Relaxed structures: β-Al1.5In0.5O3/β-Al0.75In0.25GaO3 on β-Al1.5In0.5O3(−201)

Each layer is strained to the substrate's lattice, and an alloy is one ordered cell. In a superlattice, the layers' middles were held while the interfaces relaxed.

Bulk beta-Al0.75In0.25GaO3, strained in its (-201) plane (Al0.75In0.25GaO3), relaxed in r2SCAN:
{"group": "Pm", "cell": {"a": 5.815, "b": 3.035, "c": 12.215, "beta": 103.06}, "sites": [["Al", "1a", 0.3294, 0, 0.666], ["Al", "1b", 0.2967, 0.5, 0.1492], ["Al", "1b", 0.679, 0.5, 0.8406], ["Ga", "1a", 0.1956, 0, 0.9057], ["Ga", "1a", 0.7848, 0, 0.082], ["Ga", "1b", 0.2154, 0.5, 0.42], ["Ga", "1b", 0.8156, 0.5, 0.6076], ["In", "1a", 0.6804, 0, 0.3417], ["O", "1a", 0.1018, 0, 0.1504], ["O", "1a", 0.2755, 0, 0.5079], ["O", "1a", 0.4387, 0, 0.8262], ["O", "1a", 0.5395, 0, 0.159], ["O", "1a", 0.7623, 0, 0.5207], ["O", "1a", 0.8788, 0, 0.834], ["O", "1b", 0.1334, 0.5, 0.6699], ["O", "1b", 0.2462, 0.5, 0.9926], ["O", "1b", 0.407, 0.5, 0.3166], ["O", "1b", 0.5665, 0.5, 0.6813], ["O", "1b", 0.7346, 0.5, 0.9945], ["O", "1b", 0.9187, 0.5, 0.3341]]}

A superlattice of the two layers (27 Al, 12 Ga, 9 In and 72 O atoms), relaxed in r2SCAN:
120
Lattice="14.8413 0 0 0 3.035 0 5.9074 0 27.9973" pbc="T T T"
O 13.236 0 0.89
O 3.102 0 1.02
O 11.028 1.518 0.986
O 5.679 1.518 1.144
O 0.836 1.518 1.242
O 8.211 0 1.328
Ga 14.826 0 1.801
Ga 7.33 1.518 1.842
Ga 11.136 1.518 2.835
Ga 3.378 0 2.877
O 10.217 0 3.322
O 2.517 1.518 3.479
O 5.019 0 3.728
O 15.001 0 3.673
O 7.343 1.518 3.673
O 12.721 1.518 3.716
In 8.536 0 4.648
Al 13.368 0 4.672
Al 1.102 1.518 4.652
Al 5.675 1.518 4.682
O 1.744 0 5.645
O 14.295 1.518 5.613
O 6.604 0 5.695
O 9.305 1.518 5.83
O 11.916 0 5.873
O 4.273 1.518 5.879
Ga 11.013 1.518 6.413
Ga 3.41 0 6.454
Ga 14.579 1.518 7.462
Ga 6.85 0 7.556
O 13.708 0 8.023
O 5.984 1.518 8.138
O 3.629 0 8.328
O 10.863 1.518 8.27
O 8.491 0 8.397
O 16.176 1.518 8.362
Al 1.985 0 9.312
In 12.014 0 9.326
Al 4.587 1.518 9.332
Al 9.159 1.518 9.317
O 5.231 0 10.324
O 2.933 1.518 10.279
O 10.086 0 10.363
O 15.384 0 10.537
O 12.786 1.518 10.505
O 7.745 1.518 10.552
Ga 14.493 1.518 11.104
Ga 6.897 0 11.161
Ga 3.198 1.518 12.136
Ga 10.326 0 12.236
O 17.161 0 12.674
O 9.448 1.518 12.791
O 7.09 0 13.044
O 14.34 1.518 12.965
O 11.966 0 13.1
O 4.775 1.518 13.08
Al 5.434 0 14.019
In 15.494 0 14.009
Al 8.09 1.518 14.046
Al 12.636 1.518 14.024
O 8.811 0 14.971
O 6.388 1.518 15.005
O 13.579 0 15.092
O 16.332 1.518 15.14
O 11.195 1.518 15.225
O 3.94 0 15.26
Al 10.433 0 15.753
Al 17.948 1.518 15.753
Al 6.49 1.518 16.786
Al 13.814 0 16.893
O 5.74 0 17.313
O 13.062 1.518 17.398
O 8.075 1.518 17.492
O 17.76 1.518 17.545
O 10.733 0 17.553
O 15.381 0 17.744
In 4.026 0 18.627
Al 11.685 1.518 18.628
In 8.851 0 18.664
Al 16.056 1.518 18.664
O 12.355 0 19.571
O 10.029 1.518 19.704
O 16.995 0 19.753
O 4.796 1.518 19.796
O 14.669 1.518 19.916
O 7.161 0 20.043
Al 13.918 0 20.431
Al 6.362 1.518 20.509
Al 9.971 1.518 21.475
Al 17.256 0 21.553
O 9.172 0 21.941
O 16.506 1.518 22.069
O 14.18 0 22.231
O 11.537 1.518 22.188
O 6.304 1.518 22.28
O 18.819 0 22.413
In 7.465 0 23.279
Al 15.118 1.518 23.283
In 12.307 0 23.357
Al 19.489 1.518 23.356
O 15.786 0 24.226
O 5.588 0 24.414
O 8.233 1.518 24.449
O 13.466 1.518 24.368
O 18.106 1.518 24.57
O 10.606 0 24.705
Al 17.35 0 25.063
Al 9.8 1.518 25.148
Al 13.429 1.518 26.136
Al 5.852 0 26.201
O 12.63 0 26.616
O 19.95 1.518 26.733
O 15.007 1.518 26.813
O 17.629 0 26.853
O 9.739 1.518 26.914
O 7.415 0 27.041
In 10.896 0 27.921
Al 18.535 1.518 27.901
In 15.768 0 27.992
Al 8.083 1.518 27.979
